Relaxed point defects in MnCoN2 (I-42d)

Each is one defect in a periodic cell, named by the atoms that it adds and removes. Nearby atoms may have rearranged, and its site needn't be the most stable one. Unless it was free, the lattice is the bulk crystal's, which may come from another functional.

Cu in place of one Co atom (Co19CuMn20N40, net moment 2 μB), relaxed in r2SCAN:
80
Lattice="-8.6594 4.3297 0 -4.3297 -8.6594 0 4.3297 0 8.7514" pbc="T T T"
Co -6.493 -6.497 0
Mn -8.669 -4.327 -0.001
Co -10.833 -2.165 0.005
Co -6.495 -2.163 0.003
Co -2.157 -2.156 0.001
Mn -8.68 -0.001 0
Mn -8.649 4.319 0.021
N -3.311 -7.567 1.121
N -9.682 -5.426 1.084
N -5.357 -5.396 1.084
N -7.644 -3.245 1.096
N -3.297 -3.23 1.102
N -9.693 -1.092 1.105
N -5.347 -1.081 1.09
N -1.017 -1.092 1.122
N -7.626 1.067 1.086
N -3.312 1.083 1.082
Mn -4.349 -6.469 2.178
Co -10.828 -4.354 2.184
Co -6.495 -4.326 2.191
Co -2.166 -4.324 2.191
Mn -8.668 -2.169 2.189
Mn -4.325 -2.157 2.189
Co -6.494 -0.005 2.192
Co -2.162 0.02 2.185
Mn -8.637 2.14 2.179
Mn -4.329 2.161 2.18
N -1.118 1.187 3.246
N -7.54 3.144 3.249
N -7.591 -5.456 3.273
N -3.244 -5.487 3.28
N -9.754 -3.189 3.276
N -5.409 -3.183 3.281
N -1.086 -3.169 3.282
N -7.585 -1.148 3.281
N -3.235 -1.139 3.279
N -5.396 1.122 3.275
Mn -6.508 -6.469 4.361
Mn -2.138 -6.48 4.392
Co -8.674 -4.327 4.383
Co -4.336 -4.342 4.366
Mn -6.497 -2.166 4.374
Mn -2.192 -2.177 4.392
Co -8.655 0.014 4.366
Co -4.316 -0.005 4.388
Cu 0.002 0.002 4.377
Mn -6.479 2.137 4.36
N -3.143 -7.539 5.507
N -5.472 -5.424 5.474
N -1.126 -5.395 5.48
N -7.517 -3.252 5.465
N -3.206 -3.262 5.479
N -5.478 -1.079 5.466
N -1.182 -1.118 5.506
N -7.517 1.094 5.472
N -3.168 1.084 5.473
N -5.488 3.242 5.469
Co -4.311 -6.499 6.567
Mn -6.497 -4.336 6.561
Mn -2.166 -4.326 6.571
Co -8.656 -2.166 6.559
Co -4.34 -2.165 6.56
Co -0.014 -2.16 6.567
Mn -6.497 0.006 6.561
Mn -2.188 -0.024 6.574
Mn 2.195 0.022 6.574
Co -4.329 2.165 6.56
N 1.099 -1.018 7.635
N -5.422 1.032 7.646
N -1.089 1.012 7.632
N -1.061 -7.631 7.673
N 1.087 -5.352 7.652
N -3.242 -5.347 7.664
N -5.424 -3.308 7.657
N -1.09 -3.306 7.663
N -3.262 -1.035 7.666
N -3.244 3.302 7.653
Mn 0.016 -4.316 8.749
Mn 0.003 -0.006 8.733
Co -2.167 2.157 8.744

Cu in place of one Mn atom (Co20CuMn19N40, net moment 5.9 μB), relaxed in r2SCAN:
80
Lattice="-8.6594 4.3297 0 -4.3297 -8.6594 0 4.3297 0 8.7514" pbc="T T T"
Mn -4.331 -4.356 -0.001
Cu -12.984 -4.329 0
Mn -8.687 -4.323 0.005
Co -6.494 -2.163 0.003
Co -2.17 -2.184 0.031
Co -10.813 -2.141 0.03
Mn -4.297 -0.003 0.001
N -9.701 -5.413 1.105
N -5.346 -5.447 1.097
N -3.327 -3.264 1.104
N -7.642 -3.242 1.093
N -9.657 -1.058 1.101
N -5.343 -1.083 1.089
N -7.637 1.12 1.099
N -3.283 1.085 1.102
N -3.266 -7.488 1.195
N -1.053 -1.17 1.195
Mn -4.291 -6.487 2.182
Co -10.804 -4.313 2.213
Co -6.498 -4.337 2.175
Co -2.162 -4.325 2.191
Mn -8.648 -2.151 2.19
Mn -4.341 -2.171 2.19
Mn -0.029 -2.167 2.188
Co -6.486 0.009 2.179
Co -2.176 -0.014 2.211
Mn -4.328 2.163 2.186
N -7.573 -5.472 3.277
N -3.247 -5.471 3.289
N -9.717 -3.168 3.301
N -5.424 -3.192 3.278
N -1.075 -3.185 3.29
N -3.263 -1.159 3.293
N -7.567 -1.133 3.276
N -5.412 1.146 3.278
N -1.062 1.157 3.252
N -7.584 3.177 3.26
Mn -6.484 -6.5 4.358
Mn -2.161 -6.489 4.377
Co -8.649 -4.333 4.388
Co -4.331 -4.312 4.376
Mn -6.497 -2.169 4.392
Mn -2.163 -2.165 4.38
Co -8.643 0.002 4.383
Co -4.339 -0.002 4.377
Co -0.003 -0.009 4.361
Mn -6.491 2.178 4.377
N -3.182 -7.581 5.457
N -5.47 -5.413 5.455
N -1.158 -5.391 5.462
N -7.501 -3.263 5.503
N -3.191 -3.238 5.484
N -5.471 -1.086 5.483
N -1.131 -1.086 5.478
N -7.512 1.096 5.472
N -3.165 1.063 5.453
N -5.482 3.268 5.496
Co -0.008 -6.478 6.543
Co -4.313 2.151 6.536
Co -4.325 -6.495 6.559
Mn -6.486 -4.368 6.566
Mn -2.171 -4.318 6.571
Co -4.337 -2.161 6.581
Co 0.009 -2.165 6.578
Mn -6.492 0.007 6.567
Mn -2.156 -0.007 6.564
Mn 2.164 0.037 6.566
N -1.167 -7.599 7.558
N -1.058 1.002 7.647
N -3.155 3.269 7.558
N 1.088 -5.369 7.652
N -3.267 -5.331 7.651
N -5.448 -3.313 7.657
N -1.082 -3.309 7.665
N -3.243 -1.014 7.665
N 1.123 -1.016 7.654
N -5.408 1.047 7.651
Co -2.184 -6.486 8.722
Co -2.139 2.156 8.723
Mn -4.32 0.033 8.75

Cu in place of one N atom (Co20CuMn20N39, net moment 2 μB), relaxed in r2SCAN:
80
Lattice="-8.6594 4.3297 0 -4.3297 -8.6594 0 4.3297 0 8.7514" pbc="T T T"
Mn -8.657 -4.317 0.002
Mn -4.342 0.009 0.002
Co -6.498 2.181 0.016
N -9.624 -5.466 1.101
N -5.435 -5.355 1.072
N -7.621 -3.226 1.089
N -3.325 -3.248 1.088
N -5.35 -1.08 1.087
N -1.073 -1.133 1.116
N -9.653 -1.031 1.085
N -7.63 1.085 1.09
N -3.296 1.059 1.097
Cu -11.64 -3.231 1.159
Co -6.526 -4.299 2.215
Co -2.19 -4.334 2.176
Mn -8.667 -2.159 2.179
Mn -4.335 -2.165 2.188
Co -6.491 -0.004 2.182
Co -2.149 0.003 2.192
Mn -8.664 2.147 2.187
Mn -4.305 2.12 2.224
Mn -4.561 -6.338 2.332
Co -10.479 -4.618 2.503
N -7.572 -5.48 3.312
N -3.279 -5.439 3.295
N -5.425 -3.167 3.296
N -1.094 -3.202 3.28
N -3.236 -1.155 3.275
N -7.586 -1.13 3.269
N -5.403 1.106 3.295
N -7.57 3.148 3.3
N -9.693 -3.167 3.353
N -1.156 1.131 3.37
Mn -2.192 -6.478 4.373
Co -8.64 -4.367 4.42
Co -4.355 -4.316 4.394
Co -0.009 -4.333 4.377
Mn -2.165 -2.176 4.377
Mn -6.508 -2.138 4.364
Co -4.3 -0.012 4.368
Co 0.014 -0.006 4.366
Mn -6.474 2.14 4.383
Mn -2.201 2.186 4.439
N -5.466 -1.073 5.439
N -1.131 -1.091 5.449
N -3.214 -7.566 5.466
N -5.482 -5.401 5.495
N -1.152 -5.408 5.476
N -3.185 -3.254 5.473
N -7.522 -3.217 5.462
N -7.509 1.066 5.465
N -3.197 1.075 5.49
N -5.489 3.236 5.486
Co -0.003 -2.177 6.539
Co -4.299 -2.112 6.537
Mn 2.1 -0.023 6.538
Co -4.334 -6.487 6.575
Co 0.002 -6.495 6.568
Mn -6.531 -4.318 6.565
Mn -2.169 -4.336 6.558
Mn -6.463 0.005 6.551
Mn -2.139 -0.004 6.553
Co -4.327 2.178 6.561
N -1.164 -7.617 7.583
N 1.09 -5.322 7.622
N -5.358 -3.316 7.572
N -1.092 -3.308 7.635
N -3.216 -1.009 7.645
N -5.413 1.046 7.644
N -3.243 -5.345 7.656
N 1.04 -1.031 7.654
N -1.087 1.034 7.664
N -3.256 3.301 7.664
Co -6.19 -1.912 8.455
Mn 4.136 -0.108 8.633
Co -2.17 -6.506 8.75
Mn -0.015 -4.329 8.741
Co -2.152 -2.164 8.745
Co 2.132 -2.171 8.735
Mn -4.313 0.026 8.715
